Relaxed structures: AlP/AlAs on AlAs0.25P0.75(001)

Each layer is strained to the substrate's lattice, and an alloy is one quasirandom cell.

Bulk AlP, strained in its (001) plane (AlP), relaxed in r2SCAN+rVV10:
{"group": "I-4m2", "cell": {"a": 3.899, "c": 5.412}, "sites": [["Al", "2d", 0, 0.5, 0.75], ["P", "2b", 0, 0, 0.5]]}

Bulk AlAs, strained in its (001) plane (AlAs), relaxed in r2SCAN+rVV10:
{"group": "I-4m2", "cell": {"a": 3.899, "c": 5.811}, "sites": [["Al", "2d", 0, 0.5, 0.75], ["As", "2b", 0, 0, 0.5]]}

A superlattice of the two layers (12 Al, 6 As and 6 P atoms), relaxed in r2SCAN:
24
Lattice="3.899 0 0 0 3.899 0 0 0 33.6677" pbc="T T T"
Al 0 0 0.698
P 1.949 0 2.051
Al 1.949 1.949 3.403
P 0 1.949 4.753
Al 0 0 6.105
P 1.95 0 7.458
Al 1.949 1.949 8.811
P 0 1.949 10.164
Al 0 0 11.519
P 1.949 0 12.874
Al 1.949 1.949 14.23
P 0 1.949 15.583
Al 0 0 16.942
As 1.949 0 18.395
Al 1.949 1.949 19.848
As 0 1.95 21.302
Al 0 0 22.756
As 1.949 0 24.209
Al 1.949 1.95 25.661
As 0 1.95 27.113
Al 0 0 28.564
As 1.949 0 30.014
Al 1.949 1.949 31.464
As 0 1.949 32.916
